Relaxed structures from a DFT study of CH2CHCCH adsorbed on Mo(111)

They can include metastable forms and reference structures, such as a clean host or a free molecule. Learned potentials proposed many of the starting structures, and made any amorphous part.

A slab (C4H4Mo84), relaxed in rev-vdW-DF2 with the first 42 atoms held:
92
Lattice="11.7814 0 0 -5.8907 10.203 0 0 0 25" pbc="T T F"
Mo 9.257 0.486 6
Mo 1.683 1.943 6
Mo 5.891 3.401 6
Mo -1.683 4.859 6
Mo 2.525 6.316 6
Mo 6.732 7.774 6
Mo -0.841 9.231 6
Mo 6.732 0.972 6.909
Mo -0.841 2.429 6.909
Mo 3.366 3.887 6.909
Mo 7.574 5.344 6.909
Mo 0 6.802 6.909
Mo 4.208 8.26 6.909
Mo -3.366 9.717 6.909
Mo 0 0 7.818
Mo 4.208 1.458 7.818
Mo 8.415 2.915 7.818
Mo 0.842 4.373 7.818
Mo 5.049 5.83 7.818
Mo -2.525 7.288 7.818
Mo 1.683 8.745 7.818
Mo 9.257 0.486 8.727
Mo 1.683 1.943 8.727
Mo 5.891 3.401 8.727
Mo -1.683 4.859 8.727
Mo 2.525 6.316 8.727
Mo 6.732 7.774 8.727
Mo -0.841 9.231 8.727
Mo 6.732 0.972 9.636
Mo -0.841 2.429 9.636
Mo 3.366 3.887 9.636
Mo 7.574 5.344 9.636
Mo 0 6.802 9.636
Mo 4.208 8.26 9.636
Mo -3.366 9.717 9.636
Mo 0 0 10.545
Mo 4.208 1.458 10.545
Mo 8.415 2.915 10.545
Mo 0.842 4.373 10.545
Mo 5.049 5.83 10.545
Mo -2.525 7.288 10.545
Mo 1.683 8.745 10.545
Mo 9.255 0.482 11.463
Mo 1.683 1.945 11.464
Mo 5.886 3.397 11.474
Mo -1.687 4.86 11.452
Mo 2.529 6.316 11.463
Mo 6.733 7.761 11.469
Mo -0.837 9.241 11.471
Mo 6.734 0.965 12.404
Mo -0.839 2.422 12.389
Mo 3.369 3.878 12.394
Mo 7.569 5.333 12.41
Mo -0.002 6.808 12.384
Mo 4.21 8.249 12.396
Mo -3.367 9.706 12.392
Mo 4.218 1.462 13.307
Mo 8.408 2.911 13.261
Mo 0.821 4.375 13.275
Mo 5.054 5.813 13.311
Mo -2.527 7.287 13.289
Mo 1.678 8.754 13.3
Mo 5.888 10.195 13.292
Mo -1.689 4.842 14.237
Mo 9.275 0.482 14.255
Mo 1.692 1.917 14.257
Mo 5.928 3.355 14.304
Mo 2.516 6.337 14.252
Mo 6.723 7.775 14.279
Mo -0.854 9.246 14.3
Mo -0.84 2.42 15.012
Mo 3.253 3.931 15.021
Mo -0.007 6.798 15.004
Mo 4.209 8.261 15.032
Mo -3.38 9.699 15.029
Mo 6.807 0.9 15.116
Mo 7.618 5.404 15.076
Mo 0.789 4.398 15.748
Mo 5.894 10.194 15.749
Mo 4.161 1.439 15.76
Mo 8.402 2.894 15.801
Mo 5.065 5.772 15.791
Mo -2.504 7.31 15.761
Mo 1.698 8.671 15.77
C 4.97 3.576 16.336
C 6.338 4.107 16.562
H 4.652 2.97 17.245
H 6.188 1.421 17.405
C 7.177 1.93 17.486
C 7.184 3.393 17.515
H 7.801 1.413 18.223
H 7.774 3.942 18.255

A slab (C4H4Mo84), relaxed in rev-vdW-DF2 with the first 42 atoms held:
92
Lattice="11.7814 0 0 -5.8907 10.203 0 0 0 25" pbc="T T F"
Mo 9.257 0.486 6
Mo 1.683 1.943 6
Mo 5.891 3.401 6
Mo -1.683 4.859 6
Mo 2.525 6.316 6
Mo 6.732 7.774 6
Mo -0.841 9.231 6
Mo 6.732 0.972 6.909
Mo -0.841 2.429 6.909
Mo 3.366 3.887 6.909
Mo 7.574 5.344 6.909
Mo 0 6.802 6.909
Mo 4.208 8.26 6.909
Mo -3.366 9.717 6.909
Mo 0 0 7.818
Mo 4.208 1.458 7.818
Mo 8.415 2.915 7.818
Mo 0.842 4.373 7.818
Mo 5.049 5.83 7.818
Mo -2.525 7.288 7.818
Mo 1.683 8.745 7.818
Mo 9.257 0.486 8.727
Mo 1.683 1.943 8.727
Mo 5.891 3.401 8.727
Mo -1.683 4.859 8.727
Mo 2.525 6.316 8.727
Mo 6.732 7.774 8.727
Mo -0.841 9.231 8.727
Mo 6.732 0.972 9.636
Mo -0.841 2.429 9.636
Mo 3.366 3.887 9.636
Mo 7.574 5.344 9.636
Mo 0 6.802 9.636
Mo 4.208 8.26 9.636
Mo -3.366 9.717 9.636
Mo 0 0 10.545
Mo 4.208 1.458 10.545
Mo 8.415 2.915 10.545
Mo 0.842 4.373 10.545
Mo 5.049 5.83 10.545
Mo -2.525 7.288 10.545
Mo 1.683 8.745 10.545
Mo 9.262 0.487 11.466
Mo 1.681 1.935 11.466
Mo 5.895 3.41 11.473
Mo -1.689 4.857 11.466
Mo 2.527 6.318 11.458
Mo 6.73 7.769 11.478
Mo -0.842 9.232 11.454
Mo 6.742 0.987 12.385
Mo -0.845 2.427 12.393
Mo 3.36 3.88 12.393
Mo 7.562 5.351 12.387
Mo 0 6.8 12.373
Mo 4.218 8.25 12.396
Mo -3.369 9.704 12.393
Mo 4.212 1.458 13.285
Mo 8.408 2.931 13.314
Mo 0.841 4.359 13.288
Mo 5.059 5.833 13.305
Mo -2.541 7.27 13.302
Mo 1.683 8.755 13.278
Mo 5.884 10.186 13.312
Mo -1.679 4.866 14.242
Mo 2.494 6.316 14.237
Mo -0.815 9.248 14.222
Mo 9.267 0.5 14.26
Mo 1.656 1.925 14.276
Mo 5.862 3.434 14.278
Mo 6.748 7.769 14.322
Mo 6.752 0.998 15.015
Mo -0.849 2.439 15.036
Mo 3.318 3.843 15.016
Mo -0.006 6.812 15.002
Mo -3.305 9.742 15.017
Mo 4.115 8.268 15.065
Mo 7.658 5.289 15.177
Mo 4.227 1.434 15.75
Mo 0.841 4.375 15.744
Mo 8.423 2.918 15.81
Mo 4.877 5.843 15.794
Mo -2.381 7.411 15.784
Mo 1.641 8.763 15.755
Mo -5.873 10.19 15.774
C 5.884 7.92 16.453
C 6.587 6.684 16.636
C 7.797 6.194 17.209
H 6.012 8.643 17.326
C 7.946 4.726 17.417
H -3.264 6.891 17.728
H 7.1 4.252 17.935
H 8.914 4.474 17.878

A slab (C4H4Mo84), relaxed in rev-vdW-DF2 with the first 42 atoms held:
92
Lattice="11.7814 0 0 -5.8907 10.203 0 0 0 25" pbc="T T F"
Mo 9.257 0.486 6
Mo 1.683 1.943 6
Mo 5.891 3.401 6
Mo -1.683 4.859 6
Mo 2.525 6.316 6
Mo 6.732 7.774 6
Mo -0.841 9.231 6
Mo 6.732 0.972 6.909
Mo -0.841 2.429 6.909
Mo 3.366 3.887 6.909
Mo 7.574 5.344 6.909
Mo 0 6.802 6.909
Mo 4.208 8.26 6.909
Mo -3.366 9.717 6.909
Mo 0 0 7.818
Mo 4.208 1.458 7.818
Mo 8.415 2.915 7.818
Mo 0.842 4.373 7.818
Mo 5.049 5.83 7.818
Mo -2.525 7.288 7.818
Mo 1.683 8.745 7.818
Mo 9.257 0.486 8.727
Mo 1.683 1.943 8.727
Mo 5.891 3.401 8.727
Mo -1.683 4.859 8.727
Mo 2.525 6.316 8.727
Mo 6.732 7.774 8.727
Mo -0.841 9.231 8.727
Mo 6.732 0.972 9.636
Mo -0.841 2.429 9.636
Mo 3.366 3.887 9.636
Mo 7.574 5.344 9.636
Mo 0 6.802 9.636
Mo 4.208 8.26 9.636
Mo -3.366 9.717 9.636
Mo 0 0 10.545
Mo 4.208 1.458 10.545
Mo 8.415 2.915 10.545
Mo 0.842 4.373 10.545
Mo 5.049 5.83 10.545
Mo -2.525 7.288 10.545
Mo 1.683 8.745 10.545
Mo 9.255 0.481 11.468
Mo 1.688 1.951 11.467
Mo 5.889 3.4 11.462
Mo -1.682 4.864 11.465
Mo 2.52 6.316 11.477
Mo 6.734 7.773 11.457
Mo -0.836 9.231 11.462
Mo 6.728 0.973 12.395
Mo -0.847 2.426 12.397
Mo 3.351 3.893 12.363
Mo 7.575 5.345 12.388
Mo 0.003 6.796 12.406
Mo 4.205 8.249 12.401
Mo -3.359 9.724 12.393
Mo 4.208 1.456 13.298
Mo 8.414 2.908 13.293
Mo 0.842 4.381 13.297
Mo 5.028 5.818 13.277
Mo -2.527 7.295 13.289
Mo 1.674 8.737 13.314
Mo -5.886 10.201 13.283
Mo 5.888 3.421 14.226
Mo 9.241 0.485 14.282
Mo 1.665 1.958 14.266
Mo -1.694 4.854 14.266
Mo 2.565 6.327 14.34
Mo 6.751 7.77 14.253
Mo -0.835 9.249 14.261
Mo 6.725 0.991 15.032
Mo -0.869 2.397 15.024
Mo 7.553 5.348 15.012
Mo 4.269 8.297 15.016
Mo -3.342 9.742 15.02
Mo 3.369 3.776 15.072
Mo -0.088 6.816 15.069
Mo 8.405 2.927 15.746
Mo -5.87 10.194 15.747
Mo 4.213 1.506 15.815
Mo 0.728 4.409 15.778
Mo 5.036 5.871 15.79
Mo -2.564 7.297 15.758
Mo 1.704 8.749 15.768
C 2.625 5.341 16.462
C 1.669 6.425 16.463
C 3.854 3.341 17.321
C 3.713 4.877 17.323
H 1.725 7.07 17.388
H 4.846 3.052 17.722
H 3.057 2.86 17.922
H 3.871 5.389 18.294

A slab (C4H4Mo84), relaxed in rev-vdW-DF2 with the first 42 atoms held:
92
Lattice="11.7814 0 0 -5.8907 10.203 0 0 0 25" pbc="T T F"
Mo 9.257 0.486 6
Mo 1.683 1.943 6
Mo 5.891 3.401 6
Mo -1.683 4.859 6
Mo 2.525 6.316 6
Mo 6.732 7.774 6
Mo -0.841 9.231 6
Mo 6.732 0.972 6.909
Mo -0.841 2.429 6.909
Mo 3.366 3.887 6.909
Mo 7.574 5.344 6.909
Mo 0 6.802 6.909
Mo 4.208 8.26 6.909
Mo -3.366 9.717 6.909
Mo 0 0 7.818
Mo 4.208 1.458 7.818
Mo 8.415 2.915 7.818
Mo 0.842 4.373 7.818
Mo 5.049 5.83 7.818
Mo -2.525 7.288 7.818
Mo 1.683 8.745 7.818
Mo 9.257 0.486 8.727
Mo 1.683 1.943 8.727
Mo 5.891 3.401 8.727
Mo -1.683 4.859 8.727
Mo 2.525 6.316 8.727
Mo 6.732 7.774 8.727
Mo -0.841 9.231 8.727
Mo 6.732 0.972 9.636
Mo -0.841 2.429 9.636
Mo 3.366 3.887 9.636
Mo 7.574 5.344 9.636
Mo 0 6.802 9.636
Mo 4.208 8.26 9.636
Mo -3.366 9.717 9.636
Mo 0 0 10.545
Mo 4.208 1.458 10.545
Mo 8.415 2.915 10.545
Mo 0.842 4.373 10.545
Mo 5.049 5.83 10.545
Mo -2.525 7.288 10.545
Mo 1.683 8.745 10.545
Mo 9.262 0.486 11.465
Mo 1.684 1.939 11.469
Mo 5.893 3.412 11.467
Mo -1.682 4.854 11.463
Mo 2.526 6.317 11.469
Mo 6.726 7.778 11.469
Mo -0.842 9.232 11.458
Mo 6.735 0.972 12.388
Mo -0.843 2.434 12.397
Mo 3.366 3.885 12.403
Mo 7.577 5.344 12.406
Mo 0 6.797 12.387
Mo 4.207 8.252 12.399
Mo -3.362 9.711 12.398
Mo 4.203 1.458 13.284
Mo 8.411 2.918 13.287
Mo 0.842 4.363 13.294
Mo 5.055 5.839 13.303
Mo -2.534 7.278 13.259
Mo 1.676 8.746 13.283
Mo 5.889 10.191 13.299
Mo 9.273 0.502 14.271
Mo 1.655 1.942 14.293
Mo 5.876 3.399 14.277
Mo -1.69 4.898 14.27
Mo 2.504 6.291 14.279
Mo 6.773 7.801 14.279
Mo -0.838 9.211 14.267
Mo 6.733 0.97 15.002
Mo -0.848 2.453 15.028
Mo 3.36 3.883 15.032
Mo 0.005 6.801 15.034
Mo 4.118 8.249 15.038
Mo -3.305 9.757 15.031
Mo 7.595 5.283 15.071
Mo 4.221 1.463 15.746
Mo 0.023 0.01 15.757
Mo 8.397 2.883 15.752
Mo 0.841 4.355 15.753
Mo 5.071 5.857 15.777
Mo -2.441 7.36 15.843
Mo 1.648 8.758 15.754
C 5.877 7.891 16.346
C 6.979 6.913 16.554
H 5.837 8.611 17.231
H -2.647 5.415 17.7
C -3.914 7.192 17.664
C -2.762 6.465 17.991
H -4.091 8.131 18.209
H -2.131 6.812 18.81
